Relaxed structures: P6222 NbSi2(0001) on Fm-3m CaO(100)

3 cells of NbSi2(0001) on 5 of CaO(100), with [11-20] along [001]; the film is strained by +0.2% and −3.6% in the plane and +0.9% along its normal. The learned potential PET-MAD placed the film on the substrate, for up to three pairs of terminations. DFT then relaxed up to 6 Å on each side of the interface, with the rest of the substrate held and the rest of the film rigid, and the same atoms of each slab alone.

The interface (40 Ca, 18 Nb, 40 O and 36 Si atoms), relaxed in r2SCAN+rVV10:
134
Lattice="3.3892 3.3892 0 -10.1675 6.7783 0 0 0 44.8" pbc="T T F"
Ca -1.694 1.692 7.042
Ca -5.083 5.081 7.042
Ca -1.694 5.081 7.042
Ca -8.472 8.47 7.042
Ca -5.083 8.47 7.042
O -3.39 3.386 7.073
O -0.001 3.386 7.073
O -6.779 6.775 7.073
O -3.39 6.775 7.073
O -6.779 10.165 7.073
O -1.695 1.694 9.418
O 1.694 1.694 9.418
Ca -3.389 3.388 9.408
Ca 0.001 3.388 9.408
Ca 3.39 3.388 9.408
O -5.085 5.084 9.418
O -1.695 5.084 9.418
Ca -6.778 6.777 9.408
Ca -3.389 6.777 9.408
O -5.085 8.473 9.418
O 0 0 11.8
Ca -1.695 1.695 11.8
Ca 1.695 1.695 11.8
O -3.389 3.389 11.8
O 0 3.389 11.8
Ca -5.084 5.084 11.8
Ca -1.695 5.084 11.8
O -6.778 6.778 11.8
O -3.389 6.778 11.8
Ca -5.084 8.473 11.8
Ca 0 0 14.196
O -1.695 1.695 14.196
O 1.695 1.695 14.196
Ca -3.389 3.389 14.196
Ca 0 3.389 14.196
O -5.084 5.084 14.196
O -1.695 5.084 14.196
Ca -6.778 6.778 14.196
Ca -3.389 6.778 14.196
O -5.084 8.473 14.196
O 0 0 16.593
Ca -1.695 1.695 16.593
Ca 1.695 1.695 16.593
O -3.389 3.389 16.593
O 0 3.389 16.593
Ca -5.084 5.084 16.593
Ca -1.695 5.084 16.593
O -6.778 6.778 16.593
O -3.389 6.778 16.593
Ca -5.084 8.473 16.593
Ca 0 0 18.989
O -1.695 1.695 18.989
O 1.695 1.695 18.989
Ca -3.389 3.389 18.989
Ca 0 3.389 18.989
O -5.084 5.084 18.989
O -1.695 5.084 18.989
Ca -6.778 6.778 18.989
Ca -3.389 6.778 18.989
O -5.084 8.473 18.989
O -3.342 3.341 21.345
Ca -5.083 5.084 21.291
O -6.825 6.828 21.345
O -3.389 6.779 21.299
Ca -1.706 1.704 21.42
Ca -1.702 5.091 21.361
Ca -8.462 8.463 21.42
Ca -5.076 8.467 21.361
O -0.044 0.045 21.542
O 0.044 3.344 21.542
O -5.083 5.085 23.467
O -1.743 5.127 23.573
O -5.035 8.432 23.573
Ca -3.388 6.78 23.698
Ca -3.54 3.538 23.798
Ca -6.626 6.632 23.797
Ca -0.196 3.578 24.034
Ca -6.584 9.978 24.035
O -1.929 1.915 24.428
O -8.241 8.251 24.429
Nb -2.166 2.152 26.498
Nb -8.007 8.011 26.498
Si -4.176 4.13 26.728
Si -6.006 6.021 26.727
Si -1.498 4.876 26.763
Si -5.29 8.672 26.763
Si -0.328 0.345 26.921
Si 0.322 3.039 26.921
Nb -3.397 6.771 26.978
Si -3.174 3.217 28.934
Si -7.005 6.94 28.934
Si -1.384 1.285 29.003
Si 1.373 2.094 29.002
Nb -5.09 5.077 29.009
Si -2.48 5.732 29.033
Si -4.312 7.812 29.033
Nb -0.576 3.935 29.071
Nb -6.214 9.611 29.071
Nb -0.006 1.69 31.215
Si -1.946 3.612 31.23
Si 0.786 4.274 31.239
Si -6.442 4.74 31.214
Si -3.738 5.416 31.215
Nb -1.131 6.206 31.214
Si -8.234 6.543 31.231
Nb -5.659 7.34 31.214
Si -7.577 9.271 31.238
Si -0.436 0.35 33.424
Nb -2.266 2.254 33.414
Si 0.424 3.028 33.428
Si -4.095 4.157 33.428
Si -1.566 4.869 33.424
Si -6.085 5.998 33.424
Nb -3.395 6.773 33.414
Nb -7.914 7.903 33.414
Si -5.224 8.676 33.428
Si -1.345 1.256 35.62
Si 1.337 2.123 35.622
Si -3.182 3.253 35.622
Nb -0.57 3.95 35.628
Nb -5.089 5.08 35.628
Si -2.474 5.775 35.62
Si -6.993 6.905 35.62
Si -4.311 7.772 35.622
Nb -6.219 9.599 35.628
Nb 0 1.689 37.766
Si -1.955 3.56 37.836
Si 0.82 4.34 37.832
Si -6.474 4.69 37.836
Si -3.699 5.47 37.832
Nb -1.13 6.208 37.766
Si -8.218 6.599 37.832
Nb -5.649 7.338 37.766
Si -7.604 9.209 37.836

The strained slab of P6222 NbSi2(0001) alone (18 Nb and 36 Si atoms), relaxed in r2SCAN+rVV10:
54
Lattice="3.3892 3.3892 0 -10.1675 6.7783 0 0 0 25.6" pbc="T T F"
Si -4.065 4.46 7.109
Si -1.591 4.562 7.108
Si -0.393 0.386 7.23
Si 0.12 2.818 7.174
Si -5.777 6.205 7.176
Si -5.261 8.638 7.231
Nb -7.912 7.901 7.32
Nb -2.519 2.143 7.365
Nb -3.136 6.879 7.365
Si -1.392 1.236 9.488
Si 1.342 2.114 9.481
Si -3.189 3.244 9.522
Nb -0.6 3.914 9.506
Nb -5.056 5.108 9.505
Si -2.466 5.777 9.522
Si -6.998 6.909 9.482
Si -4.264 7.786 9.487
Nb -6.217 9.595 9.505
Nb -0.012 1.679 11.693
Si -1.927 3.599 11.703
Si 0.776 4.282 11.692
Si -6.432 4.739 11.691
Si -3.729 5.422 11.703
Nb -1.133 6.206 11.719
Si -8.243 6.547 11.694
Nb -5.644 7.344 11.693
Si -7.581 9.253 11.693
Si -0.434 0.348 13.902
Nb -2.264 2.252 13.892
Si 0.427 3.025 13.906
Si -4.092 4.155 13.906
Si -1.564 4.866 13.902
Si -6.083 5.996 13.902
Nb -3.393 6.771 13.892
Nb -7.912 7.9 13.892
Si -5.222 8.674 13.906
Si -1.342 1.254 16.098
Si 1.34 2.121 16.1
Si -3.179 3.251 16.1
Nb -0.568 3.948 16.106
Nb -5.087 5.078 16.106
Si -2.472 5.773 16.098
Si -6.991 6.902 16.098
Si -4.309 7.769 16.1
Nb -6.216 9.597 16.106
Nb 0.002 1.687 18.244
Nb -1.127 6.206 18.244
Nb -5.646 7.336 18.244
Si -1.953 3.558 18.313
Si 0.822 4.338 18.31
Si -6.472 4.687 18.313
Si -3.697 5.468 18.31
Si -8.216 6.597 18.31
Si -7.602 9.206 18.313
